Relaxed structures from a DFT study of In on Zn's site in InGaZnO4 (P2/m)

They can include metastable forms and reference structures, such as a clean host or a free molecule. Learned potentials proposed many of the starting structures, and made any amorphous part.

A periodic cell (Ga24In25O96Zn23, charge +1), relaxed in HSE06:
168
Lattice="-9.4983 3.2922 -8.6329 -2.0037 -9.8765 8.6329 -7.7547 6.5843 8.6329" pbc="T T T"
O -11.442 4.929 -5.441
O -8.605 3.286 -5.317
In -7.626 1.65 -4.305
In -10.494 3.297 -4.299
In -10.498 0 -4.249
O -6.654 0.001 -3.311
O -12.396 3.288 -3.31
O -9.548 -1.653 -3.173
O -9.548 1.652 -3.173
Zn -12.446 0.001 -1.299
Zn -6.704 0.004 -1.323
Zn -12.43 3.282 -1.321
Zn -6.69 3.292 -1.324
Zn -12.433 6.584 -1.33
Ga -15.263 8.263 -1.263
Ga -9.55 -1.65 -1.223
Ga -9.552 1.647 -1.226
Ga -3.805 1.652 -1.247
Ga -9.551 4.939 -1.242
O -10.464 -3.295 -1.041
O -10.461 -0.001 -1.042
O -4.728 0.011 -1.044
O -10.459 3.294 -1.033
O -7.705 -1.647 -0.925
O -7.709 1.65 -0.918
O -13.464 1.651 -0.927
O -13.44 4.932 -0.932
O -9.543 -4.945 0.926
O -9.54 -1.653 0.925
O -3.784 -1.648 0.925
O -9.544 1.642 0.934
O -3.789 1.638 0.927
O -15.295 4.94 0.917
O -9.545 4.943 0.937
O -15.294 8.228 0.918
O -12.542 -3.293 1.045
O -6.784 -3.295 1.042
O -12.546 0.001 1.037
O -6.79 -0.003 1.049
O -1.043 -0.008 1.041
O -12.544 3.293 1.05
O -12.549 6.586 1.041
O -6.788 3.292 1.055
Ga -7.701 -4.939 1.248
Ga -13.453 -1.647 1.243
Ga -7.697 -1.65 1.245
Ga -13.456 1.647 1.243
Ga -7.698 1.645 1.233
Ga -13.449 4.938 1.247
Zn -10.561 -6.585 1.331
Zn -10.563 -3.298 1.325
Zn -4.811 -3.292 1.335
Ga -1.97 -1.617 1.317
Zn -10.566 -0.008 1.31
Zn -4.815 0.001 1.327
Zn -10.563 3.294 1.308
Zn -16.269 6.584 1.381
O -7.703 -4.937 3.192
O -1.941 -1.665 3.214
O -13.45 -1.649 3.188
O -7.701 -1.65 3.19
O -13.456 1.645 3.187
O -7.703 1.647 3.185
O -13.462 4.942 3.19
O -7.703 4.935 3.185
O -13.462 8.233 3.192
O -10.605 -3.298 3.311
O -4.848 -3.291 3.32
O -10.613 -0.016 3.298
O -4.847 -0.006 3.315
O -16.36 3.298 3.318
O -10.601 3.293 3.304
O -4.834 3.288 3.298
O -16.375 6.584 3.329
O -10.616 6.603 3.296
In -6.755 -6.582 4.317
In -9.628 -4.939 4.316
In -3.887 -4.935 4.343
In -12.502 -3.293 4.315
In -6.756 -3.294 4.318
In -9.63 -1.654 4.31
In -15.373 -1.646 4.307
In -3.886 -1.649 4.341
In -12.509 -0.005 4.308
In -6.752 -0.005 4.307
In -15.38 1.645 4.315
In -9.639 1.627 4.265
In -3.868 1.642 4.31
In -12.51 3.292 4.301
In -6.731 3.291 4.261
In -15.381 4.934 4.332
In -9.64 4.959 4.262
In -12.512 6.591 4.31
O -8.653 -6.582 5.324
O -2.901 -6.583 5.324
O -14.403 -3.294 5.317
O -8.655 -3.292 5.322
O -2.909 -3.291 5.343
O -14.404 -0.001 5.316
O -8.656 0.006 5.305
O -14.401 3.288 5.323
O -8.65 3.293 5.287
O -5.806 -8.23 5.441
O -11.553 -4.936 5.448
O -5.811 -4.938 5.449
O -11.555 -1.644 5.442
O -5.812 -1.646 5.447
O -17.306 1.64 5.446
O -11.558 1.648 5.426
O -5.807 1.648 5.433
O -11.56 4.938 5.425
Zn -2.943 -6.572 7.314
Zn -8.693 -3.306 7.307
Zn -8.685 -0.064 7.285
Zn -14.448 0.006 7.301
Zn -14.452 3.291 7.311
Zn -8.684 6.648 7.283
Ga -5.808 -4.938 7.395
Ga -11.557 -1.65 7.386
Ga -5.806 -1.653 7.394
Ga -11.6 1.629 7.365
Ga -5.763 1.611 7.371
Ga -17.304 1.651 7.393
In -8.694 3.293 7.351
Ga -11.602 4.959 7.365
O -6.718 -6.584 7.597
O -12.465 -3.293 7.596
O -6.719 -3.293 7.594
O -18.218 -0.001 7.583
O -12.478 -0.007 7.589
O -6.717 0 7.583
O -12.461 3.293 7.584
O -6.646 3.291 7.576
O -3.967 -8.215 7.705
O -9.714 -4.943 7.714
O -3.967 -4.938 7.705
O -9.717 -1.664 7.707
O -15.447 -1.642 7.7
O -15.464 1.645 7.705
O -9.749 1.571 7.658
O -9.751 5.014 7.657
O -5.795 -4.936 9.561
O -11.547 -1.636 9.559
O -5.801 -1.641 9.559
O -11.539 1.65 9.558
O -8.807 3.293 9.601
O -8.795 -3.291 9.684
O -14.546 0.001 9.681
O -8.8 0.008 9.675
Ga -3.954 -8.227 9.88
Zn -6.809 -6.586 9.939
Ga -9.704 -4.938 9.864
Zn -12.57 -3.284 9.937
Ga -15.453 -1.643 9.882
Ga -9.707 -1.649 9.879
Zn -6.816 -3.292 9.954
Zn -12.571 0.001 9.96
Zn -6.815 0.001 9.965
Ga -9.725 1.618 9.951
O -9.705 -1.636 11.824
O -9.697 1.665 11.848
O -6.857 -3.293 11.943
O -12.607 0.012 11.947
In -8.755 -3.29 12.937
In -11.635 -1.637 12.941
In -8.753 -0.005 12.97
O -10.659 -3.297 13.935
O -7.813 -4.944 14.065

A periodic cell (Ga24In25O96Zn23, charge +1), relaxed in DD-r2SCAN (24.7% exact exchange):
168
Lattice="-9.4467 3.2725 -8.5453 -1.9887 -9.8174 8.5453 -7.7065 6.545 8.5453" pbc="T T T"
O -11.377 4.9 -5.391
O -8.557 3.267 -5.27
In -7.584 1.64 -4.263
In -10.435 3.277 -4.258
In -10.439 0 -4.208
O -6.617 0.001 -3.276
O -12.326 3.269 -3.275
O -9.495 -1.643 -3.141
O -9.494 1.643 -3.141
Zn -12.373 0.001 -1.281
Zn -6.665 0.004 -1.304
Zn -12.357 3.263 -1.302
Zn -6.65 3.273 -1.306
Zn -12.36 6.544 -1.31
Ga -9.497 -1.641 -1.209
Ga -9.499 1.637 -1.212
Ga -3.785 1.642 -1.231
Ga -9.498 4.91 -1.226
Ga -15.176 8.212 -1.246
O -10.404 -3.276 -1.03
O -10.4 -0.001 -1.031
O -4.701 0.012 -1.033
O -10.398 3.274 -1.021
O -7.663 -1.637 -0.92
O -13.389 1.642 -0.921
O -7.667 1.64 -0.913
O -13.363 4.902 -0.926
O -9.487 -4.915 0.915
O -9.483 -1.643 0.914
O -3.762 -1.638 0.913
O -9.487 1.632 0.925
O -3.766 1.628 0.917
O -15.204 4.911 0.906
O -9.488 4.914 0.927
O -15.204 8.179 0.907
O -12.469 -3.273 1.029
O -6.745 -3.276 1.025
O -12.474 0.001 1.02
O -6.75 -0.003 1.032
O -1.037 -0.007 1.024
O -12.472 3.273 1.033
O -6.749 3.272 1.039
O -12.477 6.547 1.025
Ga -7.654 -4.909 1.227
Ga -13.373 -1.637 1.223
Ga -7.651 -1.64 1.225
Ga -13.377 1.638 1.223
Ga -7.651 1.635 1.211
Ga -13.369 4.909 1.227
Zn -10.501 -6.546 1.307
Zn -10.503 -3.278 1.301
Zn -4.785 -3.272 1.311
Ga -1.957 -1.607 1.293
Zn -10.507 -0.009 1.286
Zn -4.789 0.002 1.303
Zn -10.504 3.274 1.283
Zn -16.177 6.545 1.356
O -13.377 1.635 3.15
O -7.655 1.636 3.146
O -7.656 4.908 3.146
O -7.657 -4.907 3.154
O -1.929 -1.654 3.177
O -13.371 -1.639 3.151
O -7.655 -1.639 3.152
O -13.383 4.913 3.153
O -13.383 8.184 3.154
O -10.543 -3.278 3.272
O -4.819 -3.271 3.281
O -10.551 -0.018 3.258
O -4.818 -0.006 3.275
O -16.264 3.278 3.278
O -10.541 3.273 3.262
O -4.803 3.269 3.257
O -16.279 6.545 3.29
O -10.555 6.566 3.256
In -9.582 1.617 4.214
In -6.69 3.272 4.211
In -9.583 4.93 4.212
In -6.714 -6.542 4.27
In -9.571 -4.909 4.27
In -3.863 -4.905 4.297
In -12.428 -3.273 4.269
In -6.715 -3.274 4.272
In -15.282 -1.636 4.261
In -9.573 -1.644 4.265
In -3.862 -1.638 4.295
In -12.435 -0.005 4.263
In -6.711 -0.004 4.261
In -15.29 1.635 4.269
In -3.844 1.632 4.265
In -12.436 3.272 4.256
In -15.29 4.905 4.286
In -12.438 6.552 4.264
O -8.598 3.273 5.225
O -8.601 -6.542 5.271
O -2.882 -6.545 5.271
O -14.317 -3.274 5.264
O -8.603 -3.272 5.269
O -2.89 -3.271 5.29
O -14.319 0 5.264
O -8.604 0.009 5.252
O -14.316 3.268 5.271
O -5.771 -8.181 5.386
O -11.485 -4.907 5.393
O -5.777 -4.908 5.393
O -11.486 -1.635 5.388
O -5.777 -1.635 5.393
O -17.205 1.63 5.391
O -11.487 1.638 5.372
O -5.773 1.64 5.378
O -11.49 4.909 5.371
Zn -2.921 -6.533 7.246
Zn -8.638 -3.286 7.239
Zn -8.63 -0.063 7.219
Zn -14.36 0.006 7.234
Zn -14.363 3.271 7.243
Zn -8.63 6.608 7.217
Ga -5.773 -4.907 7.323
Ga -11.49 -1.64 7.315
Ga -5.772 -1.643 7.323
Ga -17.203 1.64 7.321
Ga -11.531 1.619 7.296
Ga -5.727 1.602 7.301
In -8.639 3.273 7.273
Ga -11.534 4.93 7.296
O -6.676 -6.544 7.52
O -12.389 -3.273 7.52
O -6.677 -3.273 7.518
O -18.11 -0.002 7.507
O -12.403 -0.008 7.514
O -6.676 0.001 7.507
O -12.385 3.274 7.508
O -6.603 3.271 7.501
O -3.943 -8.165 7.624
O -9.657 -4.914 7.632
O -3.942 -4.908 7.623
O -9.659 -1.654 7.626
O -15.355 -1.633 7.619
O -15.373 1.636 7.624
O -9.691 1.562 7.58
O -9.693 4.984 7.579
O -5.757 -4.905 9.463
O -11.475 -1.626 9.461
O -5.763 -1.63 9.461
O -11.468 1.64 9.459
O -8.753 3.273 9.504
O -8.74 -3.271 9.579
O -14.459 0.001 9.577
O -8.745 0.008 9.571
Ga -3.926 -8.177 9.772
Zn -6.767 -6.546 9.827
Ga -9.642 -4.908 9.755
Zn -12.496 -3.263 9.826
Zn -6.774 -3.272 9.843
Ga -15.358 -1.633 9.774
Ga -9.645 -1.64 9.771
Zn -12.496 0.002 9.849
Ga -9.663 1.608 9.84
Zn -6.774 0.001 9.854
O -9.644 -1.627 11.699
O -9.636 1.655 11.723
O -6.812 -3.273 11.816
O -12.529 0.013 11.82
In -8.7 -3.27 12.804
In -11.563 -1.627 12.809
In -8.698 -0.005 12.836
O -10.593 -3.279 13.795
O -7.763 -4.916 13.923

A periodic cell (Ga24In25O96Zn23, charge +1), relaxed in r2SCAN:
168
Lattice="-9.5138 3.2959 -8.5977 -2.0024 -9.8877 8.5977 -7.7605 6.5918 8.5977" pbc="T T T"
O -11.459 4.936 -5.427
O -8.617 3.29 -5.309
In -7.638 1.652 -4.29
In -10.51 3.3 -4.287
In -10.514 0 -4.241
O -6.665 0.001 -3.29
O -12.413 3.292 -3.289
O -9.562 -1.654 -3.16
O -9.562 1.654 -3.16
Zn -12.461 0.001 -1.289
Zn -6.714 0.004 -1.309
Zn -12.445 3.285 -1.308
Zn -6.697 3.296 -1.311
Zn -12.448 6.591 -1.315
Ga -9.566 -1.652 -1.215
Ga -9.567 1.648 -1.218
Ga -3.813 1.654 -1.234
Ga -9.566 4.944 -1.23
Ga -15.283 8.273 -1.249
O -10.483 -3.298 -1.031
O -10.48 -0.001 -1.032
O -4.741 0.013 -1.034
O -10.477 3.297 -1.023
O -7.716 -1.648 -0.923
O -13.48 1.653 -0.924
O -7.719 1.653 -0.917
O -13.453 4.936 -0.929
O -9.557 -4.949 0.918
O -9.554 -1.655 0.918
O -3.796 -1.649 0.916
O -9.557 1.643 0.928
O -3.795 1.64 0.919
O -15.313 4.944 0.909
O -9.557 4.948 0.93
O -15.313 8.239 0.91
O -12.551 -3.295 1.03
O -6.789 -3.298 1.026
O -12.556 0.001 1.022
O -6.794 -0.002 1.032
O -1.038 -0.003 1.026
O -12.554 3.296 1.034
O -6.791 3.295 1.04
O -12.559 6.593 1.025
Ga -7.708 -4.944 1.231
Ga -7.705 -1.651 1.229
Ga -13.466 -1.648 1.227
Ga -13.469 1.649 1.228
Ga -7.705 1.647 1.215
Ga -13.46 4.943 1.231
Zn -10.574 -6.592 1.312
Zn -10.577 -3.3 1.307
Zn -4.82 -3.295 1.316
Ga -1.971 -1.615 1.29
Zn -10.58 -0.009 1.291
Zn -4.823 0.004 1.309
Zn -10.578 3.297 1.288
Zn -16.288 6.591 1.359
O -7.712 -4.942 3.17
O -13.465 -1.65 3.168
O -7.71 -1.651 3.169
O -1.944 -1.665 3.189
O -13.471 1.647 3.167
O -7.71 1.648 3.163
O -13.476 4.948 3.17
O -7.71 4.943 3.163
O -13.477 8.242 3.171
O -10.617 -3.302 3.285
O -4.853 -3.295 3.294
O -10.626 -0.018 3.271
O -4.852 -0.005 3.288
O -16.378 3.301 3.291
O -10.616 3.297 3.276
O -4.836 3.292 3.27
O -16.393 6.591 3.302
O -10.629 6.613 3.269
In -9.65 1.628 4.24
In -6.735 3.295 4.237
In -9.651 4.966 4.237
In -6.762 -6.589 4.296
In -9.638 -4.944 4.296
In -3.889 -4.941 4.32
In -12.516 -3.296 4.296
In -6.762 -3.297 4.298
In -9.64 -1.655 4.292
In -3.888 -1.65 4.318
In -15.39 -1.647 4.288
In -12.523 -0.004 4.29
In -6.759 -0.004 4.289
In -15.398 1.647 4.295
In -3.871 1.644 4.292
In -12.523 3.296 4.285
In -15.398 4.94 4.311
In -12.526 6.598 4.292
O -8.661 -6.589 5.309
O -2.902 -6.591 5.309
O -14.419 -3.297 5.304
O -8.663 -3.296 5.308
O -2.91 -3.295 5.326
O -14.421 0 5.304
O -8.666 0.009 5.292
O -14.417 3.292 5.31
O -8.659 3.297 5.259
O -5.811 -8.239 5.422
O -11.565 -4.942 5.429
O -5.816 -4.944 5.429
O -11.567 -1.646 5.425
O -5.816 -1.647 5.428
O -17.325 1.643 5.427
O -11.566 1.65 5.41
O -5.812 1.651 5.414
O -11.569 4.944 5.409
Zn -2.942 -6.578 7.292
Zn -8.699 -3.31 7.286
Zn -8.689 -0.066 7.266
Zn -14.462 0.007 7.281
Ga -11.615 1.63 7.347
Ga -5.767 1.612 7.35
Zn -14.466 3.296 7.29
In -8.7 3.296 7.321
Ga -11.618 4.966 7.347
Zn -8.69 6.658 7.265
Ga -5.814 -4.943 7.371
Ga -11.571 -1.652 7.364
Ga -5.812 -1.656 7.371
Ga -17.325 1.654 7.369
O -6.729 -6.59 7.572
O -12.482 -3.297 7.571
O -6.729 -3.297 7.569
O -18.242 0 7.558
O -12.496 -0.009 7.565
O -6.727 0 7.559
O -9.759 1.567 7.64
O -12.48 3.297 7.56
O -6.647 3.295 7.554
O -9.761 5.026 7.639
O -3.968 -8.222 7.673
O -9.722 -4.95 7.68
O -3.967 -4.943 7.672
O -9.724 -1.667 7.675
O -15.459 -1.644 7.669
O -15.479 1.648 7.674
O -5.8 -4.941 9.519
O -11.558 -1.639 9.516
O -5.805 -1.643 9.517
O -11.555 1.651 9.514
O -8.796 -3.296 9.632
O -14.556 0.001 9.631
O -8.799 0.004 9.625
O -8.808 3.296 9.561
Ga -3.952 -8.234 9.828
Ga -9.708 -4.944 9.812
Ga -9.712 -1.654 9.828
Ga -15.464 -1.645 9.83
Zn -6.814 -6.593 9.884
Zn -12.583 -3.288 9.883
Zn -6.82 -3.296 9.901
Zn -12.584 0 9.907
Zn -6.819 0 9.911
Ga -9.731 1.616 9.889
O -9.712 -1.64 11.768
O -9.706 1.665 11.788
O -6.86 -3.296 11.882
O -12.617 0.012 11.886
In -8.76 -3.293 12.884
In -11.644 -1.639 12.889
In -8.759 -0.004 12.912
O -10.668 -3.304 13.888
O -7.816 -4.951 14.011
